Relaxed structures from a DFT study of interstitial H in amorphous In-Ga oxide (In:Ga = 3:1)

They can include metastable forms and reference structures, such as a clean host or a free molecule. Learned potentials proposed many of the starting structures, and made any amorphous part.

A periodic cell (Ga18HIn54O108, charge +1), relaxed in r2SCAN:
181
Lattice="13.272 0 0 0 13.272 0 0 0 13.272" pbc="T T T"
O 8.738 7.337 0.079
O 5.863 2.385 0.181
In 2.225 8.643 0.235
O 5.141 12.922 0.222
O 8.572 4.747 0.295
O 1.056 6.839 0.305
O 3.285 2.268 0.406
O 3.696 5.175 0.401
O 8.956 9.88 0.373
O 11.449 2.684 0.469
O 3.353 10.479 0.609
In 12.226 0.518 0.794
O 5.981 7.236 0.863
Ga 12.722 10.66 0.88
In 9.588 11.743 0.954
In 6.879 0.75 1.222
In 12.727 4.156 1.188
Ga 7.472 6.082 1.158
O 11.29 5.772 1.294
In 12.536 7.526 1.281
O 6.091 10.478 1.275
In 9.636 2.688 1.454
In 4.744 3.693 1.482
O 1.503 3.942 1.585
O 0.493 9.306 1.587
Ga 9.173 8.576 1.678
In 4.244 11.935 1.91
In 2.057 1.821 1.997
In 2.276 5.925 2.015
O 11.468 11.381 2.015
O 6.486 4.692 2.061
In 5.108 8.783 2.082
O 3.074 8.005 2.186
O 10.952 8.538 2.262
O 0.3 0.769 2.414
O 10.694 1.025 2.441
O 7.996 1.864 2.616
O 8.575 6.842 2.594
Ga 10.137 5.798 2.736
O 8.506 12.201 2.681
O 9.407 4.152 2.946
O 5.807 13.189 2.903
O 2.956 0.018 3.04
O 3.732 2.75 3.058
O 12.269 3.729 3.135
O 0.496 6.686 3.102
O 8.131 9.31 3.119
In 6.914 11.075 3.34
O 3.746 5.381 3.482
O 4.816 10.575 3.518
In 7.495 3.682 3.607
In 1.453 8.643 3.688
In 12.143 1.804 3.824
O 5.897 7.793 3.763
In 11.293 10.311 3.81
O 1.963 10.688 3.919
In 9.145 0.404 3.959
In 1.085 12.694 4.009
In 4.717 1.226 4.189
Ga 7.712 7.855 4.235
In 12.881 5.128 4.488
O 10.838 6.101 4.451
Ga 3.453 3.911 4.659
O 5.926 3.046 4.785
O 12.573 11.829 4.754
In 4.444 6.838 4.852
O 12.979 9.151 4.913
O 0.471 1.171 4.998
O 1.563 4.341 4.98
O 10.211 9.125 5.101
In 3.593 11.304 5.13
O 10.754 1.031 5.175
O 7.888 6.143 5.223
O 9.915 11.76 5.232
O 2.579 7.7 5.38
O 7.841 0.997 5.473
O 3.284 2.276 5.599
O 9.042 3.618 5.639
Ga 9.548 5.355 5.644
O 7.165 11.087 5.589
O 4.662 13.049 5.729
In 11.515 7.782 5.91
O 12.216 3.563 5.978
O 7.864 8.646 5.978
Ga 8.987 10.267 6.016
Ga 0.276 10.544 6.114
Ga 11.374 12.634 6.084
O 3.897 5.133 6.205
O 1.655 11.895 6.205
In 1.003 2.64 6.287
O 13.056 6.375 6.275
In 1.87 5.848 6.513
In 6.676 12.946 6.473
In 7.248 2.842 6.56
O 5.419 7.438 6.648
O 4.246 10.067 6.582
In 10.46 2.355 6.84
Ga 6.993 6.475 6.878
In 6.194 9.46 6.884
O 10.358 6.098 7.125
O 12.197 11.25 7.232
In 3.89 1.391 7.448
O 6.526 4.705 7.383
In 3.022 8.698 7.439
O 11.505 0.595 7.519
O 1.084 9.544 7.539
O 5.962 1.532 7.595
O 1.023 4.239 7.781
In 12.252 4.946 7.789
O 1.736 1.447 7.902
Ga 4.733 4.704 7.88
O 11.336 8.502 7.92
O 9.34 10.452 7.873
O 8.662 2.305 8.127
In 1.541 12.64 8.129
O 2.042 6.984 8.216
O 7.705 7.133 8.419
O 3.811 3.262 8.463
O 11.076 3.466 8.52
Ga 11.17 10.358 8.511
O 7.056 12.565 8.467
O 3.583 12.774 8.479
In 0.124 8.071 8.715
O 6.077 10.159 8.833
In 9.765 7.188 8.895
O 4.846 5.852 9.325
In 7.171 1.362 9.43
In 1.909 3.24 9.399
O 12.381 6.334 9.417
O 3.791 8.656 9.421
In 11.688 0.41 9.523
In 5.216 12.062 9.485
In 8.606 11.549 9.555
O 10.792 11.736 9.779
In 9.543 3.572 9.871
O 0.385 12.579 9.92
O 12.402 9.569 9.993
O 0.087 2.049 10.117
In 6.809 6.056 10.108
In 3.118 6.797 10.162
Ga 5.35 9.171 10.212
O 7.529 3.254 10.416
O 8.931 5.787 10.382
O 8.473 0.123 10.511
O 9.771 8.571 10.549
O 5.577 0.551 10.603
O 1.171 7.786 10.627
O 2.01 5.046 10.739
O 10.607 1.621 10.836
H 1.406 8.671 11.043
O 2.767 2.331 11.121
O 6.425 7.967 11.077
O 7.593 10.622 11.149
O 4.814 10.748 11.247
In 1.306 0.757 11.342
O 10.915 4.386 11.31
In 0.086 6.074 11.335
In 13.179 11.063 11.312
Ga 11.386 8.749 11.374
In 12.159 2.793 11.709
O 2.913 12.833 11.743
O 1.71 9.987 11.788
In 8.18 8.803 11.938
Ga 9.33 0.641 12.012
O 6.099 5.307 12.011
Ga 3.17 11.091 12.142
In 4.367 1.158 12.173
O 3.666 7.589 12.158
O 11.746 7.173 12.275
In 7.259 3.55 12.431
In 9.978 5.85 12.39
O 0.162 4.364 12.485
In 2.24 3.849 12.61
O 11.883 9.965 12.632
In 6.443 11.427 12.684
Ga 4.91 6.449 12.848
O 0.392 1.629 12.941
O 10.656 12.992 12.934
O 8.613 2.013 13.027
O 0.143 12.089 13.201
O 7.965 12.748 13.242

A periodic cell (Ga18HIn54O108, charge +1), relaxed in HSE06:
181
Lattice="13.272 0 0 0 13.272 0 0 0 13.272" pbc="T T T"
O 7.941 12.749 0
O 8.753 7.36 0.068
O 5.861 2.383 0.168
In 2.229 8.661 0.248
O 5.121 12.911 0.208
O 8.54 4.787 0.25
O 1.056 6.861 0.314
O 3.274 2.256 0.412
O 3.691 5.157 0.414
O 8.959 9.893 0.386
O 11.468 2.665 0.475
O 3.34 10.508 0.612
In 12.246 0.506 0.772
O 5.975 7.214 0.865
Ga 12.689 10.633 0.888
In 9.565 11.751 0.987
In 6.855 0.755 1.217
In 12.722 4.141 1.19
Ga 7.468 6.077 1.158
O 11.321 5.764 1.32
In 12.551 7.511 1.326
O 6.078 10.463 1.27
In 9.662 2.624 1.45
In 4.739 3.674 1.47
O 1.496 3.943 1.574
O 0.49 9.302 1.599
Ga 9.183 8.567 1.67
In 4.246 11.942 1.914
In 2.07 1.821 2.017
O 6.48 4.663 2.046
In 2.271 5.929 2.014
O 11.441 11.335 2.033
In 5.117 8.77 2.081
O 3.08 8.015 2.179
O 10.955 8.519 2.26
O 0.313 0.767 2.395
O 10.71 0.998 2.452
O 8.015 1.825 2.599
O 8.576 6.82 2.582
Ga 10.133 5.775 2.73
O 8.501 12.179 2.72
O 9.402 4.123 2.894
O 5.78 13.22 2.879
O 2.946 0.013 3.041
O 3.734 2.762 3.06
O 12.299 3.707 3.146
O 0.512 6.688 3.113
O 8.115 9.283 3.105
In 6.914 11.053 3.345
O 3.712 5.396 3.498
O 4.826 10.592 3.514
In 7.507 3.642 3.56
In 1.455 8.649 3.704
In 12.154 1.78 3.811
O 5.879 7.783 3.761
In 11.306 10.309 3.836
In 9.157 0.386 3.976
O 1.967 10.69 3.959
In 1.092 12.696 4.018
In 4.723 1.239 4.195
Ga 7.694 7.85 4.236
O 10.834 6.077 4.445
In 12.87 5.113 4.498
Ga 3.418 3.923 4.66
O 5.983 3.009 4.763
O 12.584 11.84 4.762
In 4.423 6.846 4.856
O 12.981 9.159 4.923
O 0.504 1.198 4.968
O 1.547 4.338 5.004
O 10.227 9.13 5.122
In 3.606 11.306 5.134
O 10.771 1.034 5.177
O 7.904 6.166 5.236
O 9.924 11.755 5.241
O 2.568 7.7 5.383
O 7.87 0.977 5.49
O 3.323 2.289 5.595
O 9.057 3.626 5.646
O 7.159 11.101 5.592
Ga 9.55 5.363 5.654
O 4.675 13.044 5.71
In 11.517 7.783 5.926
O 12.223 3.564 6.006
O 7.847 8.676 5.959
Ga 8.981 10.271 6.019
Ga 0.276 10.549 6.133
Ga 11.374 12.633 6.089
O 3.88 5.144 6.207
O 1.649 11.892 6.24
In 0.978 2.648 6.3
O 13.044 6.368 6.267
In 7.264 2.832 6.545
In 1.858 5.857 6.521
In 6.675 12.952 6.474
O 5.426 7.439 6.625
O 4.237 10.036 6.556
In 10.464 2.359 6.842
Ga 6.976 6.458 6.869
In 6.185 9.46 6.881
O 10.357 6.121 7.128
O 12.173 11.236 7.228
O 6.512 4.692 7.348
O 11.499 0.595 7.524
In 3.898 1.426 7.452
In 3.007 8.708 7.45
O 1.069 9.521 7.542
O 5.966 1.539 7.587
O 1.025 4.249 7.784
In 12.259 4.952 7.806
O 1.748 1.464 7.883
Ga 4.732 4.713 7.872
O 11.331 8.488 7.941
O 9.319 10.439 7.879
O 8.659 2.304 8.122
In 1.56 12.678 8.134
O 2.054 6.991 8.216
O 7.68 7.136 8.404
O 3.805 3.281 8.467
O 11.039 3.504 8.505
Ga 11.154 10.343 8.506
O 7.053 12.578 8.468
O 3.594 12.806 8.473
In 0.128 8.069 8.736
O 6.051 10.188 8.814
In 9.719 7.216 8.873
O 4.856 5.864 9.312
In 7.177 1.361 9.428
In 1.917 3.281 9.411
O 12.455 6.313 9.431
O 3.81 8.652 9.416
In 11.664 0.352 9.513
In 5.215 12.09 9.484
In 8.589 11.556 9.553
O 10.759 11.713 9.763
In 9.52 3.59 9.852
O 0.373 12.587 9.916
O 12.41 9.576 9.998
O 0.134 2.118 10.103
In 6.795 6.105 10.12
In 3.137 6.805 10.162
Ga 5.355 9.202 10.207
O 8.917 5.801 10.35
O 7.545 3.224 10.429
O 8.477 0.126 10.517
O 5.571 0.569 10.595
O 1.194 7.801 10.631
O 9.776 8.561 10.551
O 10.664 1.563 10.841
O 2.036 5.065 10.766
H 1.436 8.678 11.045
O 2.785 2.354 11.13
O 6.449 8.01 11.063
O 7.589 10.637 11.156
O 4.813 10.773 11.24
In 1.313 0.792 11.296
O 10.833 4.324 11.341
In 13.211 11.049 11.325
In 0.131 6.096 11.365
Ga 11.398 8.73 11.364
In 12.162 2.796 11.69
O 2.893 12.849 11.72
O 1.733 9.995 11.792
In 8.201 8.831 11.942
Ga 9.344 0.647 12.01
O 6.077 5.305 11.985
Ga 3.178 11.117 12.149
In 4.357 1.154 12.167
O 11.739 7.142 12.245
O 3.665 7.575 12.17
In 7.259 3.552 12.425
In 9.957 5.862 12.352
O 0.156 4.366 12.482
In 2.232 3.841 12.621
O 11.91 9.933 12.62
In 6.441 11.427 12.696
O 0.362 1.601 12.886
Ga 4.897 6.427 12.858
O 8.625 2.023 13.019
O 10.627 12.995 12.984
O 0.112 12.059 13.212

A periodic cell (Ga18HIn54O108, charge +1), relaxed in r2SCAN:
181
Lattice="13.272 0 0 0 13.272 0 0 0 13.272" pbc="T T T"
O 8.681 7.303 0.103
O 5.842 2.39 0.205
O 8.571 4.724 0.297
O 9.285 9.812 0.286
O 5.194 12.925 0.321
O 3.682 5.198 0.378
O 3.225 2.286 0.457
O 11.428 2.726 0.5
O 1.108 6.929 0.484
In 12.162 0.51 0.788
O 5.897 7.247 0.804
O 3.566 10.466 0.767
Ga 12.717 10.663 0.976
In 9.52 11.738 0.99
Ga 7.418 6.121 1.133
In 12.752 4.189 1.204
O 11.309 5.749 1.247
O 6.381 10.303 1.244
In 6.957 0.783 1.312
In 12.556 7.567 1.29
In 9.638 2.825 1.54
In 4.719 3.719 1.493
O 1.519 3.996 1.646
Ga 9.142 8.593 1.669
In 4.931 8.912 1.923
O 6.466 4.725 2.011
O 11.334 11.306 2.016
In 4.17 12.107 2.007
In 2.06 1.906 2.144
In 2.322 6.009 2.086
O 0.05 9.435 2.228
O 0.289 0.769 2.36
O 10.663 1.044 2.432
O 10.827 8.134 2.355
O 8.452 6.891 2.588
O 3.16 7.951 2.595
O 8.347 12.359 2.612
O 8.016 2.003 2.699
Ga 10.187 6.066 2.72
O 5.766 0.056 2.932
O 9.42 4.367 2.998
O 2.911 0.119 3.121
O 3.781 2.795 3.109
O 12.277 3.712 3.142
O 0.498 6.676 3.135
O 8.321 9.403 3.171
In 6.93 11.006 3.304
O 3.847 5.393 3.483
O 4.843 10.699 3.474
In 7.492 3.877 3.628
O 5.907 7.997 3.659
In 1.511 8.697 3.744
In 11.639 10.073 3.696
In 12.177 1.778 3.78
O 2.054 10.763 3.944
In 9.149 0.429 3.981
Ga 7.686 7.869 4.145
In 1.081 12.681 4.064
In 4.815 1.328 4.268
In 12.931 5.142 4.444
O 10.89 6.15 4.466
Ga 3.543 3.98 4.697
In 4.438 7.007 4.706
O 5.979 3.147 4.84
O 12.542 11.796 4.76
O 0.557 1.233 4.936
O 1.633 4.379 4.961
O 7.891 6.038 5.138
O 13.127 9.109 5.102
O 10.411 9.256 5.118
O 10.819 1.03 5.156
In 3.661 11.332 5.167
O 9.711 11.925 5.369
O 7.787 0.996 5.455
O 2.617 7.769 5.49
O 3.355 2.331 5.645
Ga 9.596 5.342 5.575
O 7.109 11.016 5.571
O 9.14 3.591 5.761
O 4.687 13.095 5.786
O 7.951 8.583 5.873
Ga 9.005 10.248 5.894
O 12.306 3.549 5.98
In 11.536 7.772 5.976
Ga 11.301 12.598 6.079
O 3.937 5.185 6.21
O 13.09 6.354 6.235
Ga 0.25 10.565 6.242
In 1.122 2.674 6.254
O 1.626 11.915 6.252
In 1.912 5.905 6.495
O 5.528 7.403 6.533
In 6.722 12.881 6.471
In 7.337 2.788 6.567
O 4.322 10.094 6.631
In 10.609 2.376 6.795
Ga 7.078 6.425 6.819
In 6.271 9.382 6.879
O 10.372 6.109 7.079
O 12.089 11.237 7.242
In 3.946 1.338 7.446
O 6.645 4.656 7.412
In 2.973 8.799 7.453
O 11.438 0.549 7.584
O 6.04 1.527 7.621
In 12.305 4.949 7.703
O 1.086 9.696 7.747
O 1.112 4.271 7.768
Ga 4.823 4.684 7.799
O 9.204 10.259 7.778
O 1.773 1.471 7.916
O 11.378 8.52 7.98
O 8.864 1.98 8.237
O 1.95 7.065 8.207
In 1.505 12.649 8.173
O 7.789 7.078 8.382
O 3.983 3.213 8.453
O 11.129 3.482 8.52
Ga 11.029 10.326 8.471
O 6.979 12.527 8.494
O 3.573 12.776 8.522
In 9.865 7.117 8.933
In 0.132 8.163 8.888
O 6.211 10.086 8.888
O 4.871 5.84 9.237
In 10.306 0.376 9.271
H 12.958 2.15 9.28
O 12.217 6.365 9.284
In 2.117 3.289 9.357
O 3.821 8.622 9.373
In 7.112 1.322 9.481
In 8.303 11.184 9.468
In 5.154 12.019 9.534
O 10.427 11.59 9.695
In 9.592 3.598 9.887
In 6.831 6.029 10.047
In 3.075 6.704 10.001
O 0.556 12.565 10.003
O 0.2 2.373 10.071
O 12.337 9.661 10.112
Ga 5.342 9.106 10.238
O 7.577 3.188 10.417
O 8.954 5.706 10.4
O 8.529 0.042 10.462
O 9.799 8.53 10.606
O 5.596 0.476 10.697
O 2.058 4.956 10.695
O 1.037 7.523 10.743
O 10.465 1.722 10.875
O 6.467 7.913 11.044
O 2.805 2.276 11.122
In 13.1 5.8 11.111
In 1.377 0.72 11.29
O 11.102 4.471 11.25
O 7.568 10.57 11.28
O 4.824 10.713 11.269
In 0.038 11.052 11.344
Ga 11.416 8.719 11.473
In 12.102 2.724 11.743
O 1.886 10.142 11.694
O 6.107 5.25 11.94
O 3.75 7.483 11.918
In 8.188 8.753 11.972
O 2.945 12.859 12.009
Ga 9.215 0.603 12.102
O 11.71 7.06 12.22
In 4.389 1.159 12.276
Ga 3.283 11.116 12.346
In 7.255 3.525 12.435
In 9.998 5.805 12.447
O 0.215 4.316 12.498
In 1.904 8.28 12.488
In 2.268 3.857 12.602
O 0.225 1.503 12.747
Ga 4.925 6.39 12.781
O 12.422 9.497 12.833
In 6.398 11.416 12.751
O 10.61 12.961 12.929
O 8.576 1.999 13.142
O 0.073 12.034 13.235
O 7.945 12.757 13.205

A periodic cell (Ga18HIn54O108, charge +1), relaxed in HSE06:
181
Lattice="13.272 0 0 0 13.272 0 0 0 13.272" pbc="T T T"
O 8.669 7.313 0.094
O 5.833 2.39 0.171
O 8.545 4.742 0.264
O 9.264 9.82 0.299
O 5.201 12.914 0.287
O 3.212 2.277 0.448
O 3.678 5.178 0.381
O 11.449 2.708 0.506
O 1.101 6.926 0.523
In 12.16 0.479 0.785
O 5.871 7.234 0.81
O 3.603 10.509 0.792
Ga 12.659 10.598 0.998
In 9.498 11.736 1.012
Ga 7.402 6.12 1.12
In 12.754 4.186 1.194
O 11.338 5.737 1.245
O 6.383 10.277 1.248
In 6.952 0.802 1.284
In 12.563 7.566 1.348
In 9.662 2.789 1.527
In 4.708 3.692 1.465
O 1.514 4.002 1.631
Ga 9.136 8.57 1.657
In 4.915 8.917 1.929
O 6.447 4.697 1.978
O 11.293 11.265 2.038
In 4.195 12.15 2.006
In 2.052 1.916 2.142
In 2.312 6.022 2.106
O 0.293 0.764 2.338
O 10.788 8.053 2.345
O 0.01 9.449 2.322
O 10.676 1.025 2.434
O 8.419 6.861 2.582
O 3.133 7.984 2.587
O 8.323 12.345 2.631
O 8.044 1.978 2.671
Ga 10.186 6.071 2.705
O 5.725 0.163 2.875
O 9.421 4.351 2.949
O 2.899 0.133 3.1
O 3.759 2.836 3.103
O 12.318 3.693 3.142
O 0.505 6.679 3.164
O 8.321 9.37 3.167
In 6.952 10.957 3.304
O 3.814 5.439 3.513
O 4.872 10.756 3.471
In 7.505 3.847 3.557
O 5.882 8.015 3.673
In 12.191 1.763 3.762
In 1.512 8.718 3.774
In 11.658 10.138 3.768
In 9.16 0.414 3.975
O 2.075 10.78 3.99
Ga 7.669 7.851 4.142
In 1.107 12.692 4.079
In 4.803 1.372 4.256
In 12.916 5.138 4.444
O 10.886 6.127 4.462
Ga 3.499 4.014 4.694
In 4.431 7.025 4.737
O 6.04 3.129 4.802
O 12.566 11.842 4.764
O 0.597 1.266 4.899
O 1.615 4.391 4.984
O 10.832 1.04 5.143
O 10.429 9.246 5.129
O 7.908 6.075 5.159
O 13.144 9.136 5.154
In 3.698 11.344 5.166
O 9.752 11.9 5.317
O 7.842 0.987 5.476
O 2.615 7.779 5.51
O 3.382 2.361 5.639
Ga 9.597 5.365 5.59
O 7.107 11.046 5.568
O 9.157 3.615 5.788
O 4.7 13.12 5.759
O 7.93 8.624 5.851
Ga 9.002 10.25 5.875
O 12.315 3.545 5.994
In 11.548 7.779 6.001
Ga 11.306 12.612 6.069
O 3.918 5.2 6.222
O 13.081 6.349 6.229
In 1.112 2.686 6.255
Ga 0.27 10.572 6.298
O 1.622 11.921 6.289
In 7.349 2.798 6.532
In 1.897 5.92 6.508
O 5.543 7.416 6.535
In 6.722 12.905 6.463
O 4.313 10.076 6.612
In 10.61 2.377 6.788
Ga 7.075 6.424 6.828
In 6.267 9.402 6.866
O 10.383 6.149 7.082
O 12.067 11.234 7.225
In 3.97 1.375 7.435
O 6.633 4.652 7.376
In 2.966 8.808 7.472
O 11.41 0.547 7.575
O 6.059 1.553 7.602
In 12.305 4.946 7.695
O 1.109 4.274 7.772
Ga 4.825 4.694 7.795
O 1.088 9.691 7.795
O 9.175 10.284 7.758
O 1.794 1.49 7.899
O 11.385 8.539 8.02
O 1.952 7.074 8.216
In 1.561 12.685 8.18
O 8.877 1.962 8.25
O 7.804 7.064 8.384
Ga 10.983 10.34 8.43
O 3.981 3.228 8.453
O 11.103 3.502 8.498
O 6.972 12.544 8.483
O 3.617 12.807 8.492
In 0.129 8.167 8.925
O 6.197 10.112 8.87
In 9.869 7.109 8.953
O 4.887 5.847 9.233
In 10.278 0.379 9.255
H 12.965 2.156 9.277
O 12.238 6.35 9.268
In 2.122 3.299 9.354
O 3.832 8.616 9.376
In 7.117 1.334 9.468
In 8.285 11.204 9.463
In 5.163 12.05 9.543
O 10.403 11.592 9.662
In 9.595 3.58 9.887
In 3.088 6.698 9.994
O 0.626 12.547 10
O 0.205 2.379 10.063
In 6.832 6.068 10.06
Ga 5.35 9.133 10.225
O 12.371 9.652 10.206
O 7.6 3.169 10.425
O 8.951 5.703 10.392
O 8.515 0.042 10.463
O 9.82 8.525 10.622
O 5.576 0.519 10.665
O 2.081 4.95 10.692
O 1.033 7.486 10.748
O 10.473 1.688 10.868
O 6.481 7.947 11.031
O 2.799 2.277 11.121
In 13.089 5.762 11.092
In 1.39 0.73 11.274
O 11.072 4.419 11.255
O 7.56 10.574 11.272
O 4.826 10.733 11.259
In 0.098 11.047 11.341
Ga 11.438 8.68 11.511
In 12.093 2.695 11.742
O 1.898 10.113 11.765
O 6.103 5.259 11.927
O 3.728 7.449 11.921
In 8.209 8.768 11.962
O 2.932 12.852 12.011
Ga 9.21 0.597 12.101
O 11.682 6.98 12.138
In 4.382 1.148 12.266
In 7.25 3.53 12.422
In 9.979 5.79 12.425
Ga 3.3 11.116 12.367
O 0.218 4.283 12.475
In 1.882 8.229 12.485
In 2.27 3.863 12.597
O 0.179 1.429 12.703
Ga 4.91 6.372 12.788
In 6.411 11.395 12.771
O 12.42 9.312 12.971
O 10.58 12.962 12.967
O 8.575 2.005 13.132
O 13.263 11.948 13.223
O 7.935 12.757 13.217

A periodic cell (Ga18HIn54O108, charge +1), relaxed in r2SCAN:
181
Lattice="13.272 0 0 0 13.272 0 0 0 13.272" pbc="T T T"
O 8.701 7.393 0.07
O 5.887 2.373 0.225
O 8.552 4.811 0.287
O 5.195 12.941 0.342
O 3.283 2.31 0.44
O 3.687 5.191 0.372
O 8.98 9.93 0.378
O 11.473 2.715 0.508
O 1.098 6.942 0.497
In 12.219 0.535 0.84
O 5.912 7.258 0.799
O 3.6 10.411 0.767
H 7.287 10.078 0.924
O 6.348 10.357 0.938
Ga 12.75 10.703 0.938
In 9.566 11.819 0.997
Ga 7.43 6.14 1.147
In 12.754 4.213 1.207
O 11.306 5.801 1.293
In 6.904 0.739 1.352
In 12.567 7.569 1.37
In 9.663 2.738 1.521
In 4.732 3.723 1.508
O 1.519 3.998 1.638
Ga 9.164 8.589 1.66
In 4.952 8.898 1.92
In 2.037 1.895 2.049
O 6.48 4.729 2.043
O 11.399 11.396 1.992
In 4.145 12.074 1.976
In 2.318 5.994 2.072
O 0.131 9.458 2.136
O 10.882 8.403 2.309
O 0.293 0.782 2.448
O 10.677 1.031 2.461
O 8.524 6.892 2.581
O 3.179 7.921 2.599
O 8.005 1.94 2.67
Ga 10.135 5.899 2.717
O 8.377 12.327 2.651
O 9.386 4.252 2.953
O 5.77 13.226 2.989
O 2.921 0.115 3.087
O 3.755 2.761 3.086
O 12.238 3.722 3.125
O 0.481 6.672 3.133
O 8.167 9.393 3.091
O 4.897 10.631 3.388
O 3.82 5.349 3.475
In 6.938 11.099 3.462
In 7.478 3.776 3.64
O 5.906 7.937 3.647
In 1.53 8.701 3.712
In 11.63 10.096 3.651
In 12.148 1.817 3.852
O 2.087 10.776 3.857
In 9.138 0.426 4.014
In 1.078 12.687 4.057
Ga 7.681 7.894 4.177
In 4.747 1.28 4.254
In 12.894 5.131 4.445
O 10.838 6.146 4.432
Ga 3.507 3.933 4.688
In 4.414 6.972 4.685
O 5.915 3.108 4.828
O 12.546 11.777 4.757
O 0.453 1.144 5.04
O 1.585 4.327 4.954
O 13.129 9.11 5.04
O 10.406 9.293 5.111
In 3.659 11.311 5.122
O 10.761 1.054 5.186
O 7.869 6.124 5.16
O 7.748 1.023 5.449
O 9.739 11.948 5.426
O 2.587 7.72 5.465
O 3.3 2.284 5.628
Ga 9.547 5.361 5.586
O 7.112 11.072 5.628
O 9.04 3.621 5.651
O 4.669 13.059 5.784
O 12.22 3.538 5.935
In 11.525 7.783 5.936
O 7.976 8.682 5.899
Ga 9.072 10.292 6.009
Ga 11.352 12.629 6.095
O 3.896 5.15 6.203
O 13.059 6.345 6.224
Ga 0.28 10.538 6.203
O 1.678 11.864 6.211
In 1.038 2.635 6.272
In 1.875 5.846 6.474
O 5.493 7.413 6.512
O 4.293 10.027 6.534
In 6.708 12.93 6.513
In 7.26 2.815 6.592
Ga 7 6.397 6.834
In 10.464 2.348 6.851
In 6.252 9.39 6.865
O 10.356 6.125 7.058
O 12.224 11.3 7.278
In 3.898 1.337 7.449
O 6.539 4.657 7.401
In 2.995 8.724 7.427
O 11.516 0.603 7.535
O 5.978 1.489 7.677
In 12.25 4.921 7.675
O 1.111 9.645 7.699
O 1.028 4.206 7.773
Ga 4.726 4.644 7.83
O 1.737 1.388 7.89
O 11.405 8.534 7.926
O 9.382 10.415 7.896
O 8.678 2.251 8.138
O 1.934 6.99 8.18
In 1.546 12.569 8.151
O 7.767 7.06 8.364
O 3.83 3.201 8.459
O 11.085 3.481 8.506
Ga 11.207 10.357 8.527
O 7.069 12.498 8.499
O 3.581 12.771 8.567
In 0.149 8.09 8.824
O 6.021 10.041 8.822
In 9.852 7.121 8.908
O 4.849 5.818 9.249
O 12.171 6.353 9.264
In 1.913 3.105 9.371
O 3.719 8.556 9.391
In 5.214 11.929 9.428
In 11.755 0.427 9.535
In 7.19 1.288 9.474
In 8.701 11.564 9.54
O 10.862 11.747 9.801
In 9.58 3.529 9.885
In 6.822 6.031 10.047
In 3.027 6.607 9.993
O 0.45 12.551 9.97
O 12.396 9.562 10.058
O 0.109 1.974 10.172
Ga 5.26 9.059 10.211
O 8.946 5.701 10.382
O 8.541 0.114 10.533
O 7.568 3.151 10.453
O 1.975 4.856 10.645
O 9.803 8.524 10.587
O 1.036 7.469 10.724
O 5.721 0.235 10.837
O 10.63 1.661 10.835
O 6.457 7.935 11.021
O 2.831 2.217 11.122
In 13.057 5.783 11.087
O 7.667 10.665 11.105
O 4.819 10.68 11.237
O 11.09 4.453 11.268
In 13.246 11.017 11.332
In 1.357 0.679 11.427
Ga 11.427 8.676 11.422
O 1.843 10.129 11.733
In 12.196 2.747 11.774
O 6.104 5.248 11.933
O 3.746 7.437 11.895
In 8.157 8.838 11.901
Ga 9.366 0.692 12.04
O 2.951 12.813 12.039
O 11.726 7.066 12.241
In 4.393 1.148 12.258
Ga 3.306 11.056 12.335
In 9.962 5.847 12.389
In 6.455 11.783 12.355
In 7.274 3.539 12.457
O 0.22 4.362 12.518
In 1.911 8.238 12.459
In 2.268 3.831 12.576
O 12.227 9.673 12.749
Ga 4.931 6.379 12.783
O 10.686 13.004 12.936
O 0.412 1.61 12.981
O 8.721 2.11 13.034
O 0.129 12.083 13.198
O 8.003 12.863 13.239
